Relaxed structures from a DFT study of Re on Si's site in SiO2 (P3221)

They can include metastable forms and reference structures, such as a clean host or a free molecule. Learned potentials proposed many of the starting structures, and made any amorphous part.

A periodic cell (O96ReSi47, charge +1, net moment 2 μB), relaxed in HSE06:
144
Lattice="-12.2981 4.2602 0 -2.4596 -12.7805 0 7.3788 4.2602 10.8321" pbc="T T T"
Si -8.484 -6.262 0
Re -13.441 -6.244 0.002
Si -3.631 -6.225 0.009
Si -11.003 -2.034 0.01
Si -1.167 -2.011 0.002
Si -8.534 2.234 0.005
O -4.602 -10.282 0.641
O -7.04 -6.001 0.649
O -2.159 -6.03 0.629
O -4.625 -1.783 0.647
O -12.007 2.503 0.637
O -7.083 2.486 0.643
O -11.821 -5.801 0.716
O -9.557 -1.774 0.662
O -7.086 -2.498 1.147
O -4.608 1.791 1.149
O -9.468 -6.792 1.179
O -4.602 -6.748 1.182
O -12.01 -2.547 1.162
O -2.169 -2.497 1.169
O -9.552 1.758 1.158
O -2.216 -11.079 1.345
Si -6.06 -6.513 1.824
Si -1.166 -6.543 1.795
Si -8.528 -2.25 1.809
Si -3.632 -2.287 1.812
Si -11.01 1.992 1.798
Si -6.066 2.005 1.799
Si -3.746 -10.773 1.905
Si -10.869 -6.502 1.887
O -11.592 -7.85 2.367
O -6.585 -7.901 2.445
O -1.701 -7.949 2.399
O 0.764 -3.642 2.445
O -6.562 0.621 2.448
O -4.131 -3.674 2.459
O -9.027 -3.633 2.469
O -1.792 0.621 2.489
O 1.355 -1.125 2.936
O -6.009 3.132 2.948
O -3.616 -9.635 3.018
O -6.004 -5.411 2.999
O -1.078 -5.441 2.969
O -3.595 -1.186 2.994
O -8.445 -1.126 2.963
O -10.804 -5.447 3.084
Si -7.528 -8.518 3.601
Si -2.618 -8.508 3.611
Si -5.068 -4.267 3.633
Si -0.152 -4.284 3.608
Si -7.503 0.008 3.607
Si -10.016 4.281 3.572
Si -9.899 -4.243 3.674
Si -2.688 -0.044 3.661
O -8.469 -7.373 4.233
O -3.508 -7.326 4.217
O -8.43 1.159 4.245
O 1.36 1.158 4.23
O -1.089 -3.151 4.263
O -10.86 -3.126 4.307
O -5.995 -3.113 4.264
O -3.611 1.094 4.315
O -9.046 3.671 4.697
O -1.685 -9.139 4.76
O -4.156 -4.875 4.819
O 0.799 -4.891 4.76
O -8.943 -4.846 4.818
O -6.575 -0.613 4.772
O -1.697 -0.65 4.773
O -4.138 3.629 4.757
Si -8.509 -6.277 5.418
Si -3.601 -6.259 5.42
Si 1.322 -6.248 5.443
Si -6.062 -1.992 5.419
Si -1.143 -2.019 5.41
Si -8.522 2.307 5.372
Si -3.639 2.257 5.435
Si 1.29 2.259 5.411
O 0.316 -1.754 6.034
O -7.071 2.614 6.002
O -7.046 -6.112 6.057
O -2.156 -6.006 6.077
O -4.608 -1.766 6.081
O -9.539 -1.711 6.123
O -2.179 2.482 6.066
O 2.743 2.493 6.057
O 2.784 -2.443 6.547
O -4.587 -6.856 6.552
O 0.304 -6.756 6.583
O -7.069 -2.475 6.587
O -2.129 -2.5 6.593
O 0.28 1.748 6.556
O -4.645 1.802 6.608
O -7.084 6.028 6.556
Si -6.044 -6.64 7.193
Si -1.148 -6.511 7.23
Si -8.52 -2.257 7.242
Si -3.587 -2.275 7.217
Si 1.324 -2.234 7.198
Si -1.166 1.988 7.221
Si 3.762 2.005 7.208
Si -6.118 2.073 7.18
O -6.726 0.683 7.734
O -4.081 -3.691 7.824
O 0.817 -3.623 7.841
O -1.674 -7.887 7.873
O -9.029 -3.641 7.877
O -1.689 0.605 7.866
O 3.255 0.627 7.865
O -4.129 4.79 7.865
O -5.943 -5.515 8.351
O -1.06 -5.385 8.382
O -3.54 -1.192 8.42
O 1.384 -1.127 8.369
O -6.064 3.118 8.404
O -1.073 3.108 8.378
O 3.84 3.128 8.364
O 3.886 -5.443 8.462
Si -4.995 -4.383 8.936
Si -7.594 0.107 8.944
Si 2.316 -8.527 9.021
Si -0.11 -4.246 9.005
Si -2.601 -0.023 9.037
Si 2.309 0.018 9.02
Si -5.086 4.23 9.041
Si -0.146 4.255 9.023
O -6.027 -3.218 9.507
O 1.365 1.158 9.649
O 1.392 -7.378 9.667
O -1.041 -3.114 9.671
O 3.769 -3.075 9.654
O -3.545 1.106 9.683
O -5.995 5.398 9.67
O -1.094 5.392 9.665
O -6.499 -0.369 10.102
O -4.131 -4.889 10.189
O 0.835 -4.868 10.157
O -1.666 -0.635 10.201
O 3.229 -0.587 10.203
O -4.167 3.598 10.203
O 0.787 3.649 10.19
O 5.705 3.635 10.186
Si 1.311 -6.253 10.812
Si 1.3 2.261 10.825

A periodic cell (O96ReSi47, net moment 3 μB), relaxed in HSE06:
144
Lattice="-12.2981 4.2602 0 -2.4596 -12.7805 0 7.3788 4.2602 10.8321" pbc="T T T"
Si -6.094 -10.531 0
Re -13.363 -6.104 0.013
Si -1.148 -1.979 0.011
Si -8.429 -6.308 0.054
O -11.531 -6.383 0.448
O -2.171 -6.044 0.525
O -6.932 -6.046 0.586
O -4.634 -1.773 0.642
O -7.085 2.478 0.642
O -4.655 -10.269 0.66
O -9.574 -1.784 0.68
O -12.006 2.553 0.674
O -12.048 -2.561 1.114
O -9.548 1.744 1.124
O -4.546 -6.754 1.206
O -7.096 -2.488 1.152
O -2.169 -2.472 1.159
O -4.635 1.734 1.151
O -2.194 -10.882 1.4
O -9.221 -6.842 1.362
Si -1.211 -6.529 1.732
Si -10.755 -6.672 1.825
Si -6.014 -6.526 1.828
Si -8.541 -2.264 1.821
Si -3.627 -2.256 1.805
Si -10.983 2.011 1.797
Si -6.08 1.992 1.804
Si -3.719 -10.695 1.891
O -1.732 -7.897 2.411
O -11.512 0.621 2.412
O -11.353 -7.992 2.522
O -6.54 -7.895 2.493
O -9.038 -3.648 2.469
O -4.135 -3.631 2.466
O -6.605 0.623 2.461
O -1.762 0.686 2.491
O -10.887 -5.457 2.886
O -1.126 -5.377 2.859
O -5.976 3.121 2.948
O -3.705 -9.567 3.041
O -5.991 -5.392 2.976
O -8.456 -1.148 2.98
O -3.565 -1.145 2.972
O 1.434 -1.146 2.966
Si -0.165 -4.28 3.544
Si -7.499 -8.54 3.622
Si -2.649 -8.488 3.606
Si -9.994 -4.31 3.584
Si -5.072 -4.242 3.628
Si -7.524 -0.005 3.624
Si -2.646 -0.009 3.64
Si -9.925 4.237 3.634
O -10.984 -3.21 4.218
O -1.06 -3.128 4.22
O 1.441 1.147 4.222
O -8.448 -7.419 4.277
O -3.512 -7.304 4.252
O -6.016 -3.11 4.277
O -8.473 1.123 4.27
O -3.604 1.071 4.344
O -1.698 -9.157 4.726
O 0.75 -4.956 4.684
O -1.645 -0.63 4.739
O -9.074 -4.923 4.757
O -4.144 -4.841 4.803
O -6.569 -0.607 4.777
O -9.067 3.613 4.845
O -4.143 3.588 4.798
Si -8.543 -6.289 5.419
Si 1.27 -6.322 5.351
Si -3.612 -6.221 5.432
Si -6.069 -1.988 5.437
Si -1.11 -2.006 5.377
Si -8.543 2.221 5.449
Si 1.301 2.255 5.385
Si -3.65 2.215 5.479
O -9.558 -1.828 5.955
O 0.339 -1.764 6.03
O -7.096 -6.032 6.073
O -2.165 -5.986 6.088
O -4.612 -1.785 6.093
O -7.087 2.447 6.087
O -2.194 2.435 6.122
O 2.737 2.516 6.068
O 0.288 -6.772 6.549
O -2.11 -2.494 6.536
O 0.285 1.729 6.523
O -4.625 -6.783 6.552
O 2.758 -2.547 6.608
O -7.097 -2.433 6.596
O -7.101 6.003 6.57
O -4.647 1.739 6.654
Si -6.072 -6.539 7.21
Si -1.152 -6.523 7.22
Si -3.556 -2.301 7.2
Si -8.58 -2.21 7.178
Si 1.305 -2.249 7.232
Si -1.139 1.951 7.24
Si 3.75 2.014 7.218
Si -6.106 1.992 7.28
O -1.673 -7.91 7.847
O -3.984 -3.745 7.775
O 3.252 -7.841 7.88
O 0.749 -3.614 7.875
O -1.607 0.569 7.928
O 3.234 0.649 7.894
O -4.13 4.872 7.872
O -6.638 0.645 7.989
O 3.667 -5.273 8.258
O -5.954 -5.412 8.353
O -1.064 -5.426 8.396
O -3.474 -1.211 8.391
O 1.37 -1.108 8.371
O -1.042 3.081 8.387
O 3.853 3.147 8.359
O -6.046 3.16 8.387
Si -4.953 -4.298 8.939
Si 2.323 -8.5 9.018
Si -0.151 -4.269 9.037
Si 4.51 -4.127 9.01
Si 2.272 0.046 9.039
Si -5.063 4.254 9.034
Si -0.135 4.25 9.016
Si -2.549 -0.077 9.069
O -5.844 -3.049 9.433
O 3.593 -2.892 9.5
O 1.315 1.197 9.632
O -1.088 5.384 9.643
O 1.371 -7.384 9.673
O -1.09 -3.152 9.712
O -3.513 1.052 9.699
O -5.96 5.404 9.708
O -4.104 -4.906 10.158
O 0.789 -4.885 10.189
O -4.125 3.575 10.154
O 5.719 3.648 10.168
O 0.792 3.678 10.205
O -1.649 -0.686 10.265
O 3.158 -0.502 10.277
O 5.118 -4.699 10.382
Si 3.701 -1.927 10.799
Si -3.623 2.204 10.825
Si 1.286 2.279 10.83
Si -1.15 6.494 10.811

A periodic cell (O96ReSi47, charge -1, net moment 2 μB), relaxed in HSE06:
144
Lattice="-12.2981 4.2602 0 -2.4596 -12.7805 0 7.3788 4.2602 10.8321" pbc="T T T"
Si -6.008 -10.533 0.018
Si -8.586 -6.252 0.012
Si -6.064 -2.012 0.008
O -9.552 -1.759 0.65
O -12.003 2.453 0.632
O -7.105 2.578 0.622
O -4.557 -10.396 0.694
O -7.163 -6.017 0.731
O -2.172 -5.944 0.711
O -4.633 -1.757 0.696
O -4.655 -6.766 1.084
O -9.723 -6.666 1.063
O -12.188 -5.515 1.143
O -7.092 -2.509 1.144
O -4.634 1.812 1.134
O -12.005 -2.486 1.163
O -2.172 -2.482 1.163
O -9.534 1.786 1.18
O -2.091 -11.335 1.533
Si -6.075 -6.534 1.795
Si -1.153 -6.514 1.819
Si -3.62 -2.285 1.836
Si -8.536 -2.244 1.802
Si -11 2.006 1.808
Si -6.092 2.06 1.767
Si -3.585 -10.885 1.904
Si -11.083 -6.368 1.902
O -6.564 -7.925 2.439
O -1.718 -7.885 2.425
O -11.59 -7.819 2.421
O -4.098 -3.698 2.446
O -6.609 0.673 2.403
O -9.039 -3.618 2.469
O -11.488 0.616 2.464
O -1.812 0.588 2.549
O -8.446 -1.106 2.944
O -6.026 3.164 2.94
O -3.558 -9.686 3
O -5.96 -5.441 2.976
O -1.042 -5.428 3.009
O -3.599 -1.217 3.044
O 1.327 -1.125 2.953
O -10.706 -5.509 3.225
Si -7.53 -8.5 3.594
Si -2.607 -8.536 3.592
Si -5.034 -4.298 3.619
Si -0.123 -4.265 3.622
Si -7.495 0.026 3.585
Si -10.051 4.31 3.561
Si -9.871 -4.239 3.703
Si -2.705 -0.051 3.704
O -3.522 -7.382 4.242
O -8.433 -7.324 4.219
O -5.959 -3.136 4.23
O -1.079 -3.123 4.231
O -10.841 -3.105 4.308
O 1.323 1.13 4.313
O -8.405 1.153 4.28
O -3.648 1.08 4.351
O -6.524 -0.63 4.69
O -4.152 3.634 4.748
O -9.087 3.667 4.682
O -1.644 -9.117 4.75
O -4.137 -4.915 4.81
O 0.802 -4.865 4.799
O -8.861 -4.771 4.847
O -1.76 -0.665 4.857
Si -3.598 -6.302 5.429
Si -8.475 -6.231 5.408
Si -1.19 -2.053 5.433
Si -6.053 -2.007 5.38
Si -8.528 2.337 5.37
Si -3.66 2.268 5.439
Si 1.301 2.287 5.425
Si 1.331 -6.239 5.452
O -7.009 -6.108 6.047
O -7.079 2.73 5.967
O -2.161 -6.024 6.099
O -4.616 -1.778 6.069
O 0.263 -1.792 6.065
O -9.54 -1.702 6.124
O -2.193 2.515 6.055
O 2.755 2.522 6.069
O -7.1 -2.498 6.493
O 2.766 -2.415 6.537
O -7.065 6.071 6.537
O -4.584 -6.895 6.56
O 0.302 -6.762 6.578
O -2.183 -2.63 6.562
O -4.673 1.848 6.615
O 0.287 1.846 6.598
Si -6.17 2.102 7.147
Si -6.039 -6.658 7.204
Si -1.136 -6.506 7.247
Si -8.504 -2.257 7.237
Si -3.622 -2.316 7.224
Si 1.314 -2.233 7.202
Si 3.783 2.023 7.202
Si -1.179 2.053 7.22
O -6.879 0.737 7.556
O -9.058 -3.647 7.837
O 3.279 0.634 7.84
O -1.673 0.663 7.849
O -4.172 4.758 7.82
O -1.658 -7.877 7.905
O -4.176 -3.681 7.864
O 0.84 -3.606 7.896
O -3.448 -1.181 8.347
O 1.364 -1.088 8.334
O -5.944 -5.587 8.38
O -1.015 -5.385 8.399
O 3.897 -5.435 8.415
O -6.096 3.1 8.416
O 3.85 3.121 8.381
O -1.118 3.176 8.378
Si -7.358 -0.031 8.903
Si 2.335 -8.519 9.018
Si -5.182 -4.298 8.977
Si -2.58 -0.005 9.003
Si 2.357 -0.011 8.995
Si -5.104 4.214 9.023
Si -0.155 4.283 9.044
Si -0.077 -4.252 9.058
O -6.344 -3.245 9.318
O -6.029 -0.581 9.575
O 1.402 -7.391 9.684
O -1.036 -3.152 9.731
O -3.511 1.122 9.671
O 1.456 1.121 9.7
O -6.007 5.383 9.664
O -1.073 5.43 9.697
O 4.047 -3.263 9.786
O 3.303 -0.724 10.079
O -1.598 -0.607 10.127
O -4.251 -4.855 10.191
O 0.896 -4.88 10.183
O -4.156 3.603 10.171
O 0.777 3.613 10.179
O 5.719 3.621 10.172
Re -6.135 -2.089 10.822
Si 3.821 -2.061 10.816
Si -3.622 2.232 10.827
Si 6.219 2.242 10.824
Si -1.192 6.579 10.829

A periodic cell (O96ReSi47, charge -2, net moment 3 μB), relaxed in HSE06:
144
Lattice="-12.2981 4.2602 0 -2.4596 -12.7805 0 7.3788 4.2602 10.8321" pbc="T T T"
Si -10.961 -2.014 0
Si -8.579 2.285 0.046
Si -6.038 -10.513 0.109
Si -8.428 -6.315 0.106
Si -6.109 -2.018 0.054
O -11.591 -6.404 0.403
O -2.145 -6.2 0.429
O -6.918 -6.087 0.635
O -9.547 -1.731 0.716
O -4.66 -1.74 0.685
O -11.972 2.543 0.683
O -7.12 2.544 0.703
O -4.635 -10.299 0.824
O -12.015 -2.486 1.131
O -2.162 -2.355 1.121
O -4.521 -6.85 1.198
O -7.11 -2.542 1.203
O -9.537 1.714 1.226
O -4.662 1.792 1.202
O -2.038 -10.885 1.328
O -9.257 -6.836 1.387
Si -10.839 -6.694 1.749
Si -1.204 -6.515 1.704
Si -5.97 -6.569 1.843
Si -3.6 -2.194 1.809
Si -10.984 2.029 1.848
Si -6.106 2.048 1.847
Si -3.504 -10.752 1.897
Si -8.553 -2.265 1.866
O -4.048 -3.608 2.433
O -11.358 -8.021 2.511
O -1.718 -7.824 2.473
O -9.125 -3.617 2.516
O 0.74 -3.593 2.484
O -6.618 0.667 2.49
O -6.515 -7.906 2.554
O -1.583 0.639 2.558
O -1.236 -5.272 2.733
O -10.953 -5.499 2.843
O -5.887 -5.404 2.951
O -8.423 -1.143 3.008
O -3.54 -1.077 2.959
O 1.411 -1.128 3.018
O -5.989 3.153 3.019
O -3.556 -9.628 3.082
Si -0.293 -4.239 3.537
Si -10.125 -4.339 3.559
Si -4.984 -4.235 3.59
Si -9.911 4.25 3.642
Si -7.493 -8.518 3.684
Si -2.597 -8.482 3.655
Si -7.495 -0.005 3.66
Si -2.583 0.022 3.653
O -11.237 -3.304 4.114
O -5.957 -3.106 4.18
O -1.192 -3.117 4.239
O -8.42 -7.37 4.32
O -8.461 1.092 4.336
O -3.551 1.156 4.271
O 1.484 1.157 4.289
O -3.514 -7.363 4.365
O 0.555 -5.03 4.655
O -1.598 -9.104 4.765
O -9.221 -4.924 4.769
O -4.055 -4.839 4.754
O -6.503 -0.619 4.768
O -1.737 -0.64 4.843
O -9.007 3.618 4.824
O -4.154 3.612 4.871
Si 1.109 -6.415 5.244
Si -8.569 -6.231 5.446
Si -6.052 -2.043 5.405
Si 1.353 2.294 5.419
Si -3.61 -6.2 5.484
Si -1.308 -2.064 5.482
Si -8.554 2.225 5.478
Si -3.641 2.209 5.481
O -9.648 -2.032 5.636
O -2.159 -6.006 6.145
O -7.138 -5.894 6.09
O -4.646 -1.922 6.13
O 0.185 -1.836 6.078
O 2.783 2.538 6.117
O -7.122 2.407 6.179
O -2.197 2.407 6.158
O -7.224 -2.548 6.382
O 0.267 -6.817 6.557
O -4.683 -6.632 6.597
O -2.295 -2.581 6.588
O 2.668 -2.461 6.582
O -4.657 1.677 6.613
O 0.318 1.822 6.561
O -7.076 6.011 6.624
Si -8.683 -2.171 6.915
Si 1.219 -2.24 7.231
Si -1.146 -6.525 7.278
Si -6.112 -6.318 7.277
Si -6.077 1.953 7.321
Si -1.111 2.003 7.277
Si 3.782 2.043 7.278
Si -3.764 -2.418 7.452
O 3.527 -4.957 7.561
O -1.656 -7.901 7.934
O 3.139 -7.647 7.857
O 0.775 -3.608 7.941
O -4.13 5.057 7.926
O -3.745 -3.99 7.961
O -1.448 0.644 8.044
O 3.249 0.683 7.954
O -6.569 0.639 8.101
O 1.315 -1.066 8.336
O -6.077 -5.159 8.375
O -3.26 -1.15 8.361
O -5.939 3.184 8.353
O -1.09 3.178 8.379
O 3.898 3.197 8.394
O -0.976 -5.46 8.464
O -5.316 -2.431 8.508
Si 4.436 -4.367 8.767
Si 2.359 -8.416 9.026
Si -5.03 -4.055 9.049
Si 2.282 -0.003 9.049
Si -5.02 4.31 9.035
Si -0.106 -4.276 9.106
Si -2.446 -0.048 9.114
Si -0.157 4.279 9.079
O 3.619 -3.199 9.557
O 4.704 -5.624 9.671
O -3.423 1.097 9.722
O 1.365 1.125 9.733
O -1.079 5.402 9.739
O 1.399 -7.395 9.804
O -1.056 -3.17 9.777
O -5.977 5.386 9.752
O -4.068 3.618 10.14
O 5.841 3.691 10.078
O 0.869 -4.875 10.248
O 3.188 -0.707 10.182
O 0.744 3.612 10.237
O -4.253 -4.92 10.254
O -1.573 -0.655 10.339
Re -5.996 -2.217 10.417
Si 3.719 -2.124 10.744
Si 6.277 2.333 10.819

A periodic cell (O96ReSi47, charge -1, net moment 4 μB), relaxed in HSE06:
144
Lattice="-12.2981 4.2602 0 -2.4596 -12.7805 0 7.3788 4.2602 10.8321" pbc="T T T"
Si -3.6 -6.261 0.008
Si -8.525 -6.192 0.004
Si -6.135 -2.116 0.134
O -4.643 -10.221 0.63
O -12.006 -6.003 0.643
O -7.073 2.418 0.601
O -2.153 -6.029 0.669
O -7.08 -5.943 0.661
O -9.502 -1.855 0.651
O -4.671 -1.746 0.684
O -12.005 2.471 0.678
O -2.18 -11.004 1.105
O -11.987 -2.52 1.12
O -2.19 -2.508 1.074
O -9.537 1.744 1.124
O -4.606 1.74 1.142
O -9.54 -6.703 1.155
O -4.63 -6.73 1.154
O -7.057 -2.739 1.302
Si -3.624 -10.744 1.765
Si -11 -6.499 1.802
Si -6.083 -6.482 1.801
Si -1.12 -6.523 1.809
Si -8.524 -2.334 1.849
Si -3.609 -2.261 1.781
Si -10.971 1.979 1.814
Si -6.065 1.977 1.775
O -11.51 -7.894 2.422
O -6.6 -7.874 2.421
O -4.148 -3.637 2.413
O -1.673 0.649 2.407
O -1.63 -7.905 2.461
O -9.103 -3.672 2.509
O -11.45 0.607 2.497
O -6.557 0.621 2.482
O -3.528 -9.639 2.934
O -1.018 -5.397 2.949
O -3.484 -1.16 2.949
O -8.42 -1.147 2.938
O -6.007 3.137 2.897
O -10.968 -5.415 2.992
O -6.037 -5.372 2.963
O 1.405 -1.139 2.952
Si -7.528 -8.524 3.566
Si -2.61 -8.495 3.602
Si -5.106 -4.215 3.577
Si -7.516 -0.004 3.617
Si -2.56 -0.007 3.582
Si -9.974 4.273 3.594
Si -10.046 -4.275 3.663
Si -0.085 -4.294 3.66
O -8.465 -7.401 4.231
O -3.562 -7.34 4.181
O -6.019 -3.054 4.217
O -8.453 1.147 4.247
O -3.512 1.11 4.242
O 1.385 1.149 4.244
O -10.961 -3.127 4.285
O -1.031 -3.135 4.263
O -4.198 -4.825 4.738
O -1.599 -0.625 4.716
O -4.131 3.61 4.709
O -9.028 3.655 4.746
O -1.726 -9.145 4.791
O -9.097 -4.92 4.799
O 0.84 -4.909 4.813
O -6.59 -0.593 4.8
Si -3.585 -6.188 5.336
Si -8.554 -6.302 5.408
Si -6.037 -1.974 5.416
Si -1.11 -2.002 5.403
Si -3.605 2.246 5.38
Si -8.512 2.278 5.398
Si 1.281 2.256 5.42
Si 1.38 -6.286 5.497
O -2.116 -5.854 5.838
O -9.347 -1.777 5.895
O -4.562 -1.74 6.016
O -7.053 2.529 6.035
O -2.163 2.499 6.045
O -7.104 -6.063 6.054
O 0.34 -1.752 6.053
O 2.737 2.493 6.06
O -4.605 -6.729 6.482
O -4.614 1.751 6.535
O -7.107 5.949 6.542
O -6.97 -2.483 6.626
O 2.8 -2.451 6.581
O -2.126 -2.444 6.57
O 0.269 1.727 6.562
O 0.627 -6.783 6.777
Si -6.037 -6.529 7.171
Si -3.591 -2.262 7.198
Si -8.475 -2.239 7.165
Si 1.338 -2.237 7.224
Si -1.189 1.942 7.207
Si -6.055 2.021 7.196
Si 3.76 2.012 7.209
Re -1.396 -6.811 7.388
O -8.98 -3.606 7.848
O -4.131 -3.643 7.812
O -1.724 0.533 7.777
O -6.593 0.657 7.848
O -4.052 4.863 7.845
O 0.867 -3.602 7.9
O 3.23 0.657 7.891
O 1.063 4.216 8.154
O -5.985 -5.41 8.332
O 3.83 -5.359 8.314
O -1.266 -5.111 8.277
O 3.919 3.127 8.349
O -3.562 -1.183 8.404
O 1.384 -1.105 8.374
O -5.941 3.131 8.358
O -1.194 2.967 8.452
Si 2.372 -8.498 8.985
Si -5.028 -4.293 8.981
Si -0.181 -4.206 8.976
Si -7.522 0.006 8.993
Si -2.625 -0.017 8.999
Si 2.317 0.012 9.045
Si -4.989 4.256 9.007
Si -0.192 4.025 9.154
O -3.547 1.148 9.618
O -5.928 5.396 9.644
O 1.43 -7.406 9.687
O -5.946 -3.169 9.679
O 3.86 -3.13 9.692
O -1.018 -3.009 9.669
O 1.37 1.118 9.731
O -1.088 5.284 9.651
O -4.092 -4.96 10.11
O 0.703 -4.923 10.136
O -6.571 -0.654 10.114
O 5.774 3.639 10.137
O -1.685 -0.557 10.193
O 3.276 -0.624 10.176
O -4.071 3.631 10.181
O 0.478 3.471 10.514
Si 1.293 -6.256 10.799
Si -6.06 -2.017 10.796
Si -3.578 2.232 10.814
Si 6.249 2.255 10.797
Si -1.144 6.44 10.776
